Relaxed point defects in ICsSb4O6 (P6/mmm)

Each is one defect in a periodic cell, named by the atoms that it adds and removes. Nearby atoms may have rearranged, and its site needn't be the most stable one. Unless it was free, the lattice is the bulk crystal's, which may come from another functional.

Cs in place of one O atom (Cs5I4O23Sb16, charge +3), loosely relaxed in r2SCAN:
48
Lattice="0 0 9.9908 11.5869 0 0 5.7934 10.0345 0" pbc="T T T"
I 2.897 4.809 0.207
I 8.688 5.234 0.212
Sb 2.891 2.187 1.481
Sb 8.689 7.856 1.491
Sb 5.931 3.381 2.04
Sb 11.444 3.378 2.04
Sb 5.654 6.657 2.045
Sb 11.723 6.657 2.041
Sb 8.685 1.652 2.153
Sb 14.483 8.381 2.153
O 1.499 2.547 2.82
O 4.289 2.541 2.813
O 7.293 7.496 2.825
O 10.086 7.495 2.822
O 5.789 5.017 3.139
O 11.579 5.017 3.133
O 8.687 0 3.222
O 7.229 2.479 3.214
O 10.144 2.478 3.213
O 13.025 7.554 3.214
O 15.938 7.556 3.217
Cs 2.893 0.015 4.262
Cs 8.69 4.97 5.002
Cs 14.483 5.07 5.001
Cs 12.214 10.027 5.257
Cs 16.748 10.032 5.255
O 1.439 2.464 6.784
O 4.35 2.477 6.783
O 5.795 5.02 6.78
O 11.592 5.014 6.784
O 7.239 7.561 6.798
O 10.151 7.558 6.793
O 7.273 2.495 6.945
O 10.104 2.495 6.949
O 8.698 10.032 6.944
O 13.074 7.536 6.952
O 15.905 7.544 6.95
O 8.687 0.001 7.187
Sb 2.898 1.717 7.888
Sb 5.762 3.362 7.86
Sb 11.62 3.355 7.863
Sb 5.826 6.673 7.868
Sb 11.561 6.67 7.867
Sb 8.698 8.317 7.896
Sb 8.686 1.743 8.109
Sb 14.488 8.294 8.111
I 5.746 0.01 9.984
I 5.841 10.026 9.984

Cs in place of one O atom (Cs5I4O23Sb16, charge -1), loosely relaxed in r2SCAN:
48
Lattice="0 0 9.9908 11.5869 0 0 5.7934 10.0345 0" pbc="T T T"
Sb 3.119 1.955 1.71
Sb 8.942 8.015 1.659
Sb 5.881 3.068 2.031
Sb 11.723 3.593 1.973
Sb 5.936 6.436 1.988
Sb 11.701 6.953 2.006
Sb 8.95 1.708 2.061
Sb 14.758 8.317 2.072
O 1.78 3.047 2.876
O 7.598 6.965 2.874
O 5.68 4.785 3.039
O 11.484 5.244 3.026
O 9.046 -0.001 3.084
O 4.622 2.009 3.15
O 10.421 2.557 3.09
O 4.648 7.484 3.109
O 10.438 8.024 3.113
O 7.503 2.429 3.177
O 13.312 7.593 3.182
Cs 8.8 9.95 4.494
Cs 12.288 10.032 4.888
Cs 8.657 4.921 4.986
Cs 14.445 5.097 4.995
Cs 11.026 0.025 5.337
O 11.397 5.069 6.845
O 7.051 2.436 6.943
O 9.945 2.528 6.923
O 12.854 2.499 6.909
O 5.627 4.988 6.851
O 15.754 7.525 6.92
O 7.075 7.566 6.922
O 12.858 7.598 6.944
O 8.578 0.005 6.987
O 4.134 2.465 6.964
O 9.942 7.614 6.956
O 2.67 0.017 7.25
Sb 11.407 3.411 7.935
Sb 5.626 6.647 7.939
Sb 5.613 3.336 7.973
Sb 11.406 6.719 7.97
Sb 8.525 1.694 8.052
Sb 2.677 1.784 8.127
Sb 8.488 8.289 8.131
Sb 14.329 8.349 8.05
I 8.503 4.783 9.598
I 14.307 5.244 9.59
I 11.45 0.021 9.75
I 11.511 10.025 9.876

Cs in place of one O atom (Cs5I4O23Sb16, charge +2, atomic moments summing to 0.5 μB), loosely relaxed in r2SCAN:
48
Lattice="0 0 9.9908 11.5869 0 0 5.7934 10.0345 0" pbc="T T T"
I 2.891 4.855 0.056
I 8.676 5.048 0.075
Sb 2.879 2.175 1.49
Sb 8.674 8.583 1.813
Sb 5.955 3.53 1.92
Sb 11.411 3.536 1.928
Sb 8.682 1.701 2.046
Sb 5.809 6.826 1.993
Sb 11.542 6.836 1.992
Sb 14.474 8.428 2.036
O 4.298 2.745 2.734
O 13.065 2.754 2.751
O 7.24 7.817 2.954
O 10.109 7.821 2.957
O 8.686 0.041 3.133
O 7.223 2.558 3.077
O 10.137 2.565 3.079
O 5.917 5.155 3.051
O 11.441 5.165 3.051
O 13.024 7.582 3.083
O 15.915 7.572 3.088
Cs 2.921 1.029 4.662
Cs 14.491 5.227 4.904
Cs 8.684 4.958 4.982
Cs 16.879 9.754 5.135
Cs 12.107 9.735 5.151
O 11.673 4.846 6.821
O 5.733 4.855 6.828
O 7.248 2.352 6.869
O 10.135 2.353 6.869
O 10.151 7.332 6.943
O 1.464 2.25 6.96
O 4.325 2.275 6.967
O 7.258 7.339 6.955
O 4.341 7.405 6.955
O 13.071 7.391 6.96
O 14.489 9.893 7.031
O 8.704 9.815 7.134
Sb 5.802 3.2 7.917
Sb 11.587 3.192 7.911
Sb 11.617 6.473 7.948
Sb 8.692 1.592 7.994
Sb 5.786 6.483 7.954
Sb 2.898 1.486 8.109
Sb 8.71 8.081 8.076
Sb 14.498 8.21 8.059
I 0.025 0.01 9.97
I 5.764 0.023 9.98

Cs in place of one I atom (Cs5I3O24Sb16, charge +2), relaxed in r2SCAN:
48
Lattice="0 0 9.9908 11.5869 0 0 5.7934 10.0345 0" pbc="T T T"
Cs 5.794 10.031 0.014
Sb 11.584 6.68 2.049
Sb 2.908 1.671 2.117
Sb 8.668 1.667 2.113
Sb 5.795 3.348 2.063
Sb 11.583 3.354 2.104
Sb 5.796 6.67 2.127
Sb 14.475 8.348 2.115
Sb 8.7 8.357 2.123
O 4.345 2.52 3.13
O 7.228 2.499 3.138
O 10.149 2.475 3.137
O 13.016 2.48 3.143
O 5.801 5.005 3.148
O 11.58 5.018 3.127
O 10.148 7.517 3.127
O 13.026 7.512 3.123
O 4.356 7.54 3.161
O 7.232 7.544 3.164
O 8.677 10.033 3.166
O 14.504 10.026 3.154
Cs 2.894 5.01 4.989
Cs 8.692 5.02 4.994
Cs 11.591 10.031 4.992
Cs 17.377 10.032 4.981
O 2.897 0.002 6.804
O 8.707 0 6.804
O 1.444 2.492 6.803
O 10.149 2.493 6.809
O 11.588 5.027 6.836
O 4.364 7.547 6.813
O 7.241 7.547 6.818
O 13.033 7.519 6.849
O 4.359 2.522 6.857
O 7.235 2.513 6.856
O 5.809 5.011 6.852
O 10.155 7.521 6.85
Sb 11.592 3.354 7.846
Sb 2.907 1.676 7.851
Sb 8.687 1.673 7.853
Sb 5.8 3.352 7.935
Sb 5.801 6.684 7.858
Sb 11.593 6.683 7.924
Sb 8.709 8.365 7.855
Sb 14.481 8.36 7.852
I 2.911 5.02 9.973
I 8.692 5.019 9.985
I 11.588 10.03 9.985

Cs in place of one Sb atom (Cs5I4O24Sb15, charge -2), loosely relaxed in r2SCAN:
48
Lattice="0 0 9.9908 11.5869 0 0 5.7934 10.0345 0" pbc="T T T"
Cs 11.582 3.315 1.47
Sb 5.786 6.687 1.982
Sb 5.798 3.291 2.121
Sb 8.739 8.393 2.092
Sb 14.427 8.395 2.103
Sb 2.873 1.685 2.333
Sb 8.71 1.679 2.346
Sb 11.582 6.636 2.303
O 4.356 7.529 3.038
O 7.227 7.52 3.03
O 5.782 5.037 3.054
O 10.108 7.607 3.228
O 13.065 7.589 3.232
O 4.443 2.488 3.262
O 7.153 2.506 3.276
O 8.763 9.955 3.252
O 14.391 9.952 3.271
O 1.63 2.393 3.513
O 9.965 2.378 3.518
O 11.576 5.209 3.487
Cs 11.595 0.24 4.913
Cs 8.915 4.888 4.9
Cs 14.252 4.889 4.897
Cs 11.581 10.022 5.032
O 1.463 2.503 6.847
O 10.122 2.505 6.848
O 5.796 5.006 6.795
O 11.588 5.041 6.833
O 7.256 7.535 6.801
O 15.923 7.535 6.8
O 2.913 0.009 6.872
O 8.678 0.007 6.87
O 4.349 2.498 6.885
O 7.235 2.492 6.879
O 10.155 7.548 6.878
O 13.026 7.544 6.882
Sb 11.587 3.356 7.842
Sb 5.795 6.69 7.836
Sb 2.901 1.669 7.938
Sb 8.683 1.667 7.935
Sb 5.795 3.375 7.912
Sb 11.588 6.698 7.935
Sb 8.673 8.358 7.91
Sb 14.508 8.358 7.911
I 11.585 10.028 9.739
I 2.965 5.066 9.75
I 8.618 5.068 9.758
I 5.797 9.936 9.762

Cs in place of one Sb atom (Cs5I4O24Sb15, charge -1, atomic moments summing to 0.8 μB), loosely relaxed in r2SCAN:
48
Lattice="0 0 9.9908 11.5869 0 0 5.7934 10.0345 0" pbc="T T T"
Cs 11.588 3.319 1.479
Sb 5.787 6.691 1.978
Sb 5.789 3.313 2.076
Sb 8.727 8.379 2.072
Sb 14.439 8.376 2.067
Sb 2.886 1.671 2.324
Sb 8.698 1.674 2.337
Sb 11.581 6.651 2.292
O 5.777 5.034 3.046
O 4.353 7.532 3.036
O 7.23 7.519 3.035
O 4.447 2.48 3.227
O 7.141 2.497 3.228
O 10.111 7.601 3.211
O 13.064 7.587 3.206
O 8.763 9.954 3.23
O 14.378 9.95 3.226
O 1.624 2.402 3.493
O 9.97 2.384 3.504
O 11.582 5.195 3.468
Cs 11.592 0.152 4.946
Cs 8.839 4.936 4.936
Cs 14.333 4.939 4.933
Cs 11.582 10.019 5.036
O 1.465 2.505 6.834
O 10.125 2.507 6.833
O 5.797 5.009 6.798
O 11.59 5.043 6.828
O 7.255 7.537 6.809
O 15.923 7.534 6.806
O 2.913 0.009 6.868
O 8.681 0.007 6.869
O 4.35 2.5 6.881
O 7.237 2.494 6.876
O 10.155 7.547 6.879
O 13.025 7.546 6.888
Sb 11.588 3.355 7.831
Sb 5.794 6.689 7.846
Sb 2.899 1.673 7.927
Sb 8.689 1.672 7.925
Sb 5.797 3.375 7.91
Sb 11.587 6.694 7.934
Sb 8.675 8.36 7.909
Sb 14.508 8.36 7.913
I 2.96 5.058 9.786
I 8.615 5.061 9.806
I 5.794 9.932 9.817
I 5.801 0.016 9.917

Sb in place of one O atom (Cs4I4O23Sb17, charge +1), loosely relaxed in r2SCAN:
48
Lattice="0 0 9.9908 11.5869 0 0 5.7934 10.0345 0" pbc="T T T"
I 5.761 0.096 0.167
Sb 3.303 1.953 1.769
Sb 6.195 3.638 1.816
Sb 8.738 1.544 1.948
Sb 11.59 3.309 1.962
Sb 5.754 6.854 2.043
Sb 14.284 8.222 2.024
Sb 11.291 6.726 2.147
Sb 8.496 8.659 2.402
O 4.48 3.208 2.681
O 1.604 2.415 2.901
O 10.247 2.316 2.995
O 7.364 2.537 2.976
O 6.27 5.207 2.987
O 14.396 9.932 3.045
O 11.444 4.955 3.058
O 15.709 7.331 3.076
O 12.83 7.5 3.143
O 9.92 7.559 3.326
O 6.908 7.848 3.264
Sb 2.564 0.919 4.264
Cs 2.931 5.073 5.026
Cs 8.711 4.912 5.053
Cs 16.689 9.722 5.087
Cs 11.938 9.921 5.093
O 8.85 9.958 6.727
O 1.481 2.377 6.8
O 4.381 2.466 6.818
O 11.626 4.902 6.84
O 5.832 4.989 6.825
O 10.165 7.392 6.849
O 7.257 7.499 6.849
O 7.28 2.448 6.853
O 10.155 2.374 6.868
O 13.064 7.434 6.928
O 4.341 7.462 6.997
O 14.407 9.938 7.018
Sb 2.954 1.585 7.856
Sb 11.627 3.22 7.89
Sb 5.827 3.316 7.876
Sb 11.598 6.549 7.932
Sb 5.858 6.623 7.948
Sb 8.745 8.3 7.862
Sb 8.694 1.634 7.985
Sb 14.459 8.253 8.065
I 2.907 4.938 9.787
I 8.898 4.971 9.805
I 17.363 10.018 9.898

Sb in place of one O atom (Cs4I4O23Sb17, charge +3), loosely relaxed in r2SCAN:
48
Lattice="0 0 9.9908 11.5869 0 0 5.7934 10.0345 0" pbc="T T T"
I 5.849 0.008 0.181
I 2.956 4.623 0.241
I 8.776 5.411 0.242
Sb 3.279 1.783 1.68
Sb 9.083 8.299 1.704
Sb 6.058 3.63 2.035
Sb 11.842 6.42 2.049
Sb 8.709 1.669 2.077
Sb 11.685 3.088 2.093
Sb 5.908 6.96 2.093
Sb 14.505 8.362 2.081
O 4.507 2.683 2.898
O 10.31 7.392 2.92
O 1.65 1.964 2.953
O 7.44 8.095 2.963
O 8.499 -0.001 3.108
O 7.386 2.674 3.143
O 11.791 4.763 3.149
O 6.021 5.282 3.144
O 10.257 2.298 3.172
O 13.188 7.355 3.154
O 4.47 7.736 3.168
Sb 2.064 0.011 4.001
Cs 8.774 4.9 5.017
Cs 2.981 5.136 5.012
Cs 11.882 10.029 5.055
Cs 10.498 -0.001 5.348
O 8.706 10.026 6.324
O 12.917 2.439 6.68
O 4.275 2.57 6.664
O 10.071 7.448 6.686
O 7.133 7.575 6.703
O 11.526 4.962 6.831
O 5.717 5.071 6.82
O 7.186 2.536 6.947
O 10.008 2.48 7.018
O 12.982 7.505 6.957
O 15.808 7.563 7.024
O 8.435 0.004 7.293
Sb 2.848 1.598 7.593
Sb 8.646 8.427 7.608
Sb 5.656 3.391 7.845
Sb 11.578 3.293 7.89
Sb 11.462 6.639 7.861
Sb 5.779 6.728 7.897
Sb 8.547 1.775 8.16
Sb 14.346 8.27 8.164
I 5.812 10.033 9.903

Sb in place of one O atom (Cs4I4O23Sb17, charge -1), loosely relaxed in r2SCAN:
48
Lattice="0 0 9.9908 11.5869 0 0 5.7934 10.0345 0" pbc="T T T"
Sb 8.678 1.699 1.885
Sb 5.752 3.356 1.937
Sb 11.609 3.353 1.936
Sb 11.541 6.694 1.934
Sb 14.493 8.322 1.885
Sb 5.847 6.689 1.955
Sb 2.877 1.657 2.301
Sb 8.688 8.407 2.32
O 14.495 10.029 2.915
O 7.222 2.481 2.97
O 10.116 2.516 2.967
O 5.821 5.016 2.971
O 11.57 5.024 2.953
O 4.345 7.522 2.977
O 13.038 7.527 2.962
O 4.311 2.819 3.106
O 13.016 2.782 3.134
O 10.135 7.268 3.13
O 7.248 7.268 3.154
Sb 2.91 0.024 4.457
Cs 2.891 4.957 4.929
Cs 8.7 5.086 4.931
Cs 10.999 0.006 4.974
Cs 12.21 10.008 4.967
O 5.8 5.019 6.813
O 11.592 5.019 6.814
O 7.249 2.49 6.855
O 10.14 2.494 6.865
O 13.053 7.54 6.865
O 15.944 7.55 6.864
O 8.701 0.001 6.956
O 1.471 2.493 6.977
O 4.321 2.499 6.979
O 7.276 7.538 6.984
O 10.126 7.544 6.979
O 2.883 0.001 7.284
Sb 5.819 3.368 7.915
Sb 11.571 3.371 7.922
Sb 5.782 6.665 7.923
Sb 11.616 6.668 7.921
Sb 8.691 1.708 7.974
Sb 14.496 8.33 7.979
Sb 2.896 1.759 8.155
Sb 8.7 8.28 8.157
I 11.479 0.007 9.847
I 11.686 10.032 9.84
I 8.708 4.956 9.868
I 14.495 5.079 9.868

Sb in place of one O atom (Cs4I4O23Sb17, charge +2, atomic moments summing to 0.5 μB), loosely relaxed in r2SCAN:
48
Lattice="0 0 9.9908 11.5869 0 0 5.7934 10.0345 0" pbc="T T T"
I 0.038 0.021 0.009
I 5.726 0.12 0.123
I 2.933 4.768 0.104
Sb 3.139 1.971 1.537
Sb 6.094 3.573 1.908
Sb 8.745 1.617 1.997
Sb 11.556 3.383 1.982
Sb 14.393 8.309 2.034
Sb 5.84 6.843 2.067
Sb 11.453 6.755 2.106
Sb 8.652 8.654 2.203
O 4.465 2.759 2.728
O 1.667 2.509 2.879
O 7.37 2.585 3.04
O 10.254 2.387 3.052
O 11.472 5.017 3.085
O 6.017 5.155 3.083
O 12.974 7.501 3.139
O 15.849 7.473 3.083
O 14.408 9.997 3.077
O 10.07 7.671 3.203
O 7.145 7.819 3.189
Sb 2.374 1.02 4.338
Cs 8.697 4.935 5.005
Cs 2.983 5.139 4.96
Cs 11.901 9.947 5.05
Cs 16.61 9.656 5.14
O 8.768 9.968 6.618
O 1.485 2.389 6.724
O 4.383 2.453 6.78
O 11.572 4.887 6.811
O 5.824 4.974 6.836
O 10.129 7.382 6.802
O 7.213 7.485 6.827
O 10.146 2.328 6.879
O 7.288 2.439 6.878
O 13.039 7.399 6.937
O 4.297 7.414 7.031
O 14.37 9.912 7.074
Sb 2.946 1.574 7.792
Sb 11.619 3.206 7.848
Sb 8.711 8.313 7.793
Sb 5.819 3.294 7.873
Sb 11.541 6.532 7.9
Sb 8.685 1.619 8.02
Sb 5.845 6.602 7.955
Sb 14.415 8.218 8.087
I 8.884 4.994 9.961

Sb in place of one I atom (Cs4I3O24Sb17, charge +2, atomic moments summing to 1.1 μB), relaxed in r2SCAN:
48
Lattice="0 0 9.9908 11.5869 0 0 5.7934 10.0345 0" pbc="T T T"
I 5.422 0.201 -0.001
Sb 5.843 3.372 1.997
Sb 8.693 1.65 2.103
Sb 2.866 1.659 2.09
Sb 11.567 3.34 2.088
Sb 5.775 6.7 2.11
Sb 11.571 6.686 2.069
Sb 14.457 8.344 2.139
Sb 8.665 8.351 2.097
O 4.354 2.514 3.006
O 2.933 0.006 3.137
O 1.47 2.548 3.135
O 7.242 2.513 3.104
O 10.15 2.471 3.149
O 5.8 5.011 3.107
O 11.558 5.015 3.114
O 10.118 7.51 3.117
O 13.003 7.515 3.161
O 15.904 7.503 3.175
O 7.208 7.556 3.162
O 14.468 10.021 3.171
Cs 2.886 4.997 4.986
Cs 8.663 4.994 4.985
Cs 11.57 10.032 4.985
Cs 17.329 10.011 4.992
O 10.151 2.444 6.827
O 1.469 2.533 6.836
O 11.547 4.993 6.847
O 10.098 7.482 6.85
O 12.987 7.501 6.806
O 15.888 7.496 6.807
O 7.19 7.572 6.82
O 8.744 10.033 6.842
O 14.446 10.008 6.814
O 7.245 2.512 6.863
O 5.803 5.014 6.864
O 4.354 2.514 6.96
Sb 14.433 8.328 7.84
Sb 8.684 1.64 7.875
Sb 2.871 1.654 7.883
Sb 11.565 3.323 7.882
Sb 5.764 6.7 7.868
Sb 11.557 6.664 7.895
Sb 8.663 8.344 7.88
Sb 5.843 3.372 7.97
Sb 0.955 0.486 9.99
I 2.927 4.596 9.984
I 8.754 5.035 9.984

Sb in place of one I atom (Cs4I3O24Sb17, charge +4), loosely relaxed in r2SCAN:
48
Lattice="0 0 9.9908 11.5869 0 0 5.7934 10.0345 0" pbc="T T T"
I 14.604 5.386 0.008
Sb 16.498 8.712 0.005
Sb 5.823 3.313 1.997
Sb 11.478 6.602 2.017
Sb 2.958 1.711 2.148
Sb 8.763 1.679 2.08
Sb 11.633 3.314 2.142
Sb 5.772 6.757 2.144
Sb 8.704 8.449 2.091
Sb 14.445 8.347 2.161
O 7.321 2.583 3.045
O 5.832 5.042 2.996
O 12.968 7.49 3.016
O 10.087 7.493 3.093
O 7.19 7.64 3.11
O 14.425 10.02 3.125
O 2.963 0.039 3.194
O 10.212 2.417 3.179
O 1.517 2.548 3.194
O 4.429 2.535 3.154
O 11.529 4.995 3.154
O 15.847 7.444 3.195
Cs 5.765 0.034 4.982
Cs 0.092 0.096 4.982
Cs 2.87 4.968 4.982
Cs 8.731 4.996 4.979
O 2.962 0.056 6.768
O 10.204 2.409 6.783
O 1.503 2.556 6.769
O 4.415 2.561 6.803
O 11.502 4.998 6.823
O 15.83 7.441 6.781
O 14.413 10.015 6.847
O 7.308 2.579 6.891
O 10.073 7.5 6.873
O 7.17 7.671 6.859
O 5.843 5.056 6.96
O 12.955 7.485 6.968
Sb 2.952 1.729 7.814
Sb 11.617 3.313 7.826
Sb 5.765 6.766 7.823
Sb 14.433 8.345 7.818
Sb 8.744 1.683 7.875
Sb 8.695 8.467 7.873
Sb 5.823 3.323 7.951
Sb 11.454 6.605 7.958
I 8.017 5.43 9.967
I 12.199 9.657 9.988

Sb in place of one I atom (Cs4I3O24Sb17, charge -2), relaxed in r2SCAN:
48
Lattice="0 0 9.9908 11.5869 0 0 5.7934 10.0345 0" pbc="T T T"
Sb 14.488 8.372 1.939
Sb 8.701 1.638 1.978
Sb 2.871 1.652 2.033
Sb 11.581 3.312 2.02
Sb 5.775 6.712 1.958
Sb 8.649 8.38 2.006
Sb 5.804 3.358 2.056
Sb 11.579 6.683 2.053
O 15.876 7.465 3.039
O 4.336 2.499 3.08
O 7.257 2.508 3.092
O 10.117 2.5 3.075
O 13.038 2.523 3.107
O 5.791 5.03 3.101
O 11.553 4.993 3.092
O 7.226 7.503 3.069
O 10.102 7.514 3.079
O 13.028 7.515 3.095
O 8.69 10.028 3.113
O 14.42 10.015 3.063
Cs 8.608 5.003 4.987
Cs 14.517 5.152 4.989
Cs 11.696 9.977 4.997
Cs 17.343 9.989 4.991
O 4.333 2.491 6.891
O 7.252 2.493 6.877
O 10.115 2.514 6.887
O 13.038 2.521 6.858
O 5.783 5.02 6.862
O 11.571 5.001 6.872
O 7.234 7.486 6.893
O 10.111 7.52 6.887
O 13.034 7.526 6.872
O 15.882 7.462 6.918
O 8.684 10.023 6.852
O 14.433 10.018 6.9
Sb 2.864 1.645 7.938
Sb 5.801 3.349 7.914
Sb 11.583 3.319 7.944
Sb 11.588 6.69 7.914
Sb 8.707 1.64 7.988
Sb 5.776 6.703 8.003
Sb 8.648 8.375 7.96
Sb 14.503 8.375 8.029
I 5.746 0.011 9.975
I 8.727 5.041 9.976
I 14.459 4.995 9.977
Sb 17.148 9.819 9.97

Sb in place of one I atom (Cs4I3O24Sb17, charge -4), relaxed in r2SCAN:
48
Lattice="0 0 9.9908 11.5869 0 0 5.7934 10.0345 0" pbc="T T T"
Sb 2.809 1.599 1.877
Sb 8.78 1.595 1.881
Sb 11.592 3.379 1.884
Sb 8.617 8.396 1.947
Sb 14.564 8.409 1.948
Sb 5.802 3.25 2.012
Sb 5.779 6.575 1.978
Sb 11.587 6.706 1.999
O 4.332 2.395 3.018
O 7.25 2.378 3.034
O 10.109 2.618 2.989
O 13.057 2.591 2.995
O 4.324 7.416 3.046
O 7.239 7.436 3.026
O 10.117 7.584 3.016
O 13.036 7.623 3.008
O 5.805 4.922 3.124
O 11.611 5.062 3.099
O 8.559 10.023 3.1
O 14.655 10.028 3.117
Cs 5.816 0.067 4.986
Cs 11.588 0.065 4.991
Cs 2.846 4.88 4.983
Cs 8.747 4.882 4.977
O 5.789 4.923 6.847
O 7.258 2.388 6.938
O 11.59 5.068 6.874
O 4.349 7.435 6.938
O 7.265 7.416 6.942
O 8.526 10.028 6.858
O 14.638 10.029 6.876
O 4.339 2.382 6.952
O 10.115 2.61 6.991
O 13.06 2.605 6.973
O 10.145 7.618 6.95
O 13.064 7.602 6.978
Sb 5.802 3.249 7.958
Sb 5.8 6.573 7.997
Sb 11.593 6.713 7.975
Sb 8.628 8.405 8.017
Sb 14.579 8.406 8.039
Sb 2.806 1.598 8.09
Sb 8.778 1.603 8.099
Sb 11.595 3.386 8.087
I 5.772 0.059 9.984
Sb 11.568 0.441 9.989
I 8.659 5.154 9.986
I 14.491 5.161 9.979

Sb in place of one I atom (Cs4I3O24Sb17, charge +3, atomic moments summing to 0.6 μB), loosely relaxed in r2SCAN:
48
Lattice="0 0 9.9908 11.5869 0 0 5.7934 10.0345 0" pbc="T T T"
Sb 5.871 3.385 1.976
Sb 8.689 1.639 2.105
Sb 11.544 3.344 2.093
Sb 5.763 6.698 2.107
Sb 11.577 6.688 2.06
Sb 8.656 8.334 2.108
Sb 14.453 8.344 2.137
Sb 2.864 1.657 2.164
O 4.362 2.51 2.98
O 7.235 2.507 3.099
O 13.047 2.552 3.147
O 5.791 5.005 3.099
O 11.554 5.015 3.106
O 10.116 7.508 3.106
O 10.143 2.468 3.154
O 12.999 7.512 3.157
O 15.897 7.498 3.174
O 7.199 7.551 3.164
O 8.721 10.031 3.157
O 14.465 10.016 3.175
Cs 8.652 4.988 4.984
Cs 14.471 5.055 4.986
Cs 11.62 10.01 4.986
Cs 17.273 9.981 4.993
O 10.145 2.444 6.823
O 13.051 2.54 6.83
O 12.982 7.501 6.804
O 15.88 7.491 6.805
O 7.181 7.571 6.817
O 8.743 10.029 6.826
O 14.441 10.007 6.806
O 7.24 2.511 6.873
O 5.796 5.01 6.875
O 11.543 4.995 6.853
O 10.093 7.482 6.857
O 4.363 2.516 6.998
Sb 2.871 1.654 7.818
Sb 14.428 8.33 7.837
Sb 8.683 1.631 7.873
Sb 11.544 3.331 7.878
Sb 5.752 6.702 7.871
Sb 11.561 6.669 7.899
Sb 8.654 8.329 7.87
Sb 5.876 3.389 7.998
I 5.305 0.247 9.978
Sb 1.217 0.613 9.985
I 2.913 4.443 9.975
I 8.777 5.07 9.988

Sb in place of one I atom (Cs4I3O24Sb17, charge +1, atomic moments summing to 1.5 μB), relaxed in r2SCAN:
48
Lattice="0 0 9.9908 11.5869 0 0 5.7934 10.0345 0" pbc="T T T"
Sb 5.809 3.352 2.037
Sb 11.572 6.678 2.03
Sb 2.899 1.67 2.086
Sb 8.698 1.659 2.083
Sb 11.589 3.332 2.086
Sb 5.785 6.692 2.086
Sb 8.675 8.368 2.082
Sb 14.475 8.354 2.079
O 2.918 0.002 3.142
O 1.466 2.528 3.142
O 4.363 2.512 3.099
O 7.252 2.514 3.103
O 10.15 2.484 3.141
O 5.806 5.015 3.111
O 11.57 5.015 3.103
O 7.223 7.543 3.139
O 10.126 7.509 3.095
O 13.016 7.517 3.095
O 15.915 7.512 3.139
O 14.476 10.023 3.136
Cs 8.683 5.009 4.988
Cs 14.47 4.999 4.987
Cs 11.567 10.026 4.987
Cs 17.36 10.02 4.99
O 2.933 0.002 6.834
O 1.467 2.523 6.832
O 10.152 2.468 6.836
O 15.906 7.508 6.834
O 7.212 7.559 6.839
O 14.461 10.017 6.835
O 4.363 2.52 6.874
O 7.252 2.517 6.87
O 5.811 5.02 6.865
O 11.56 5.003 6.868
O 10.111 7.492 6.879
O 13.004 7.507 6.869
Sb 2.904 1.672 7.888
Sb 8.692 1.652 7.891
Sb 11.588 3.323 7.889
Sb 5.81 3.355 7.938
Sb 5.778 6.697 7.891
Sb 11.563 6.667 7.94
Sb 14.459 8.345 7.89
Sb 8.673 8.369 7.894
I 5.733 0.005 9.979
Sb 0.352 0.193 9.986
I 2.882 4.949 9.984
I 8.713 5.034 9.986

Sb in place of one I atom (Cs4I3O24Sb17, charge -3, atomic moments summing to 0.4 μB), relaxed in r2SCAN:
48
Lattice="0 0 9.9908 11.5869 0 0 5.7934 10.0345 0" pbc="T T T"
Sb 2.819 1.614 1.915
Sb 8.771 1.611 1.921
Sb 11.591 3.38 1.913
Sb 5.802 3.253 2.032
Sb 5.782 6.6 2.004
Sb 11.587 6.713 2.027
Sb 8.623 8.387 1.974
Sb 14.553 8.398 1.98
O 4.332 2.41 3.043
O 10.109 2.618 3.01
O 13.061 2.599 3.012
O 10.119 7.586 3.04
O 13.036 7.615 3.04
O 7.251 2.398 3.06
O 5.8 4.938 3.111
O 11.604 5.061 3.107
O 4.326 7.431 3.069
O 7.241 7.447 3.052
O 8.575 10.028 3.096
O 14.625 10.032 3.115
Cs 5.817 0.058 4.989
Cs 11.589 0.052 4.99
Cs 2.834 4.889 4.985
Cs 8.757 4.886 4.983
O 4.336 2.402 6.923
O 7.256 2.404 6.916
O 5.793 4.937 6.86
O 11.59 5.065 6.866
O 4.348 7.446 6.913
O 7.264 7.43 6.914
O 10.144 7.611 6.925
O 13.061 7.596 6.945
O 8.555 10.031 6.861
O 14.614 10.032 6.877
O 10.111 2.615 6.971
O 13.063 2.607 6.957
Sb 5.799 3.251 7.939
Sb 11.593 6.716 7.949
Sb 5.801 6.597 7.969
Sb 8.635 8.394 7.99
Sb 14.567 8.395 8.006
Sb 2.818 1.612 8.052
Sb 8.769 1.617 8.061
Sb 11.594 3.386 8.06
I 5.782 0.008 9.98
Sb 11.57 0.416 9.986
I 8.661 5.077 9.987
I 14.503 5.082 9.984

Sb in place of one Cs atom (Cs3I4O24Sb17, charge +2), loosely relaxed in r2SCAN:
48
Lattice="0 0 9.9908 11.5869 0 0 5.7934 10.0345 0" pbc="T T T"
I 8.464 5.016 0.004
Sb 2.886 1.672 2.048
Sb 11.516 6.659 2.023
Sb 5.794 3.335 2.131
Sb 11.551 3.324 2.078
Sb 8.648 8.369 2.072
Sb 14.455 8.34 2.159
Sb 8.703 1.614 2.286
Sb 5.764 6.707 2.264
O 2.921 0.009 3.096
O 4.321 2.502 3.133
O 13.043 2.545 3.082
O 11.56 5.01 3.104
O 10.113 7.527 3.099
O 12.991 7.505 3.097
O 7.224 2.479 3.224
O 10.13 2.533 3.231
O 5.789 5.004 3.22
O 7.249 7.521 3.216
O 15.911 7.686 3.509
O 14.636 9.93 3.513
Cs 14.326 4.779 4.976
Cs 8.796 5.09 4.985
Sb 16.136 9.283 4.952
Cs 11.296 10.006 4.974
O 15.957 7.695 6.431
O 14.666 9.935 6.418
O 7.253 2.481 6.721
O 10.157 2.557 6.735
O 5.822 5.007 6.724
O 4.347 2.508 6.82
O 7.3 7.513 6.755
O 13.034 7.514 6.842
O 2.946 0.014 6.881
O 1.484 2.552 6.894
O 11.603 5.022 6.864
O 10.156 7.544 6.866
Sb 8.732 1.615 7.658
Sb 5.795 6.711 7.683
Sb 5.824 3.339 7.815
Sb 14.502 8.351 7.775
Sb 2.918 1.681 7.921
Sb 11.58 3.339 7.893
Sb 11.567 6.678 7.935
Sb 8.689 8.372 7.901
I 14.49 5.357 9.988
I 11.876 9.881 9.982
I 17.329 9.983 9.982
